Relaxed point defects in KNO3 (Pnma)

Each is one defect in a periodic cell, named by the atoms that it adds and removes. Nearby atoms may have rearranged, and its site needn't be the most stable one. Unless it was free, the lattice is the bulk crystal's, which may come from another functional.

One interstitial H atom (HK16N16O48, atomic moments summing to 0.8 μB), loosely relaxed in r2SCAN:
81
Lattice="-6.2262 0 9.1982 -6.2262 0 -9.1982 -6.2262 -10.8422 0" pbc="T T T"
O -9.936 -6.74 -8.209
O -6.781 -0.082 -7.273
O -6.689 -2.259 -7.164
N -9.913 -6.751 -6.946
N -6.72 -1.138 -6.59
O -9.903 -7.847 -6.321
O -9.923 -5.662 -6.307
K -7.811 -4.051 -5.342
O -6.718 -1.072 -5.321
H -12.282 -10.421 -4.322
O -11.844 -9.609 -3.964
K -10.89 -6.864 -3.835
K -4.342 -1.456 -3.763
O -11.799 -4.084 -3.599
O -5.582 -4.075 -3.617
O -15.034 -10.556 -2.939
O -8.77 -8.437 -2.874
O -8.772 -5.173 -2.901
O -8.744 -2.986 -2.904
O -8.6 -10.614 -2.844
O -15.126 -8.374 -2.849
N -12.223 -9.634 -2.42
N -5.612 -4.085 -2.353
N -15.05 -9.491 -2.263
N -11.827 -4.083 -2.338
N -8.758 -4.079 -2.27
N -8.704 -9.517 -2.227
O -11.851 -10.721 -1.864
O -11.968 -8.494 -1.912
O -11.86 -5.178 -1.709
O -5.682 -5.181 -1.731
O -11.799 -2.988 -1.707
O -5.549 -2.996 -1.717
O -14.974 -9.538 -1.005
O -8.701 -9.505 -0.964
O -8.735 -4.079 -1.008
K -13.94 -6.818 -0.801
K -7.779 -6.777 -0.788
K -7.724 -1.37 -0.813
K -1.391 -1.337 -0.639
K -11.011 -9.488 0.598
K -17.142 -9.445 0.781
K -4.679 -4.059 0.753
K -10.924 -4.029 0.77
O -9.999 -6.731 0.934
O -9.953 -1.33 0.989
O -3.687 -1.345 0.952
O -13.089 -7.845 1.692
O -6.868 -7.812 1.697
O -13.016 -5.655 1.7
O -6.793 -5.625 1.677
O -6.763 -2.427 1.689
O -6.824 -0.241 1.684
N -10.007 -6.747 2.194
N -9.887 -1.351 2.249
N -3.673 -1.327 2.214
N -13.061 -6.754 2.324
N -6.834 -6.711 2.316
N -6.793 -1.333 2.317
O -10.144 -7.842 2.81
O -9.901 -5.671 2.847
O -3.719 -0.223 2.824
O -9.826 -2.455 2.862
O -3.638 -2.411 2.863
O -9.912 -0.269 2.899
O -13.102 -6.753 3.586
O -6.868 -6.698 3.58
O -6.815 -1.329 3.58
K -14.042 -9.489 3.846
K -8.089 -9.272 3.793
K -7.774 -4.045 3.836
K -4.638 -1.357 5.343
K -10.918 -6.765 5.356
O -11.844 -9.503 5.6
O -8.774 -5.149 6.349
O -8.542 -2.977 6.387
N -11.866 -9.495 6.862
N -8.661 -4.076 7.002
O -11.804 -10.584 7.5
O -11.925 -8.4 7.486
O -8.645 -4.096 8.263
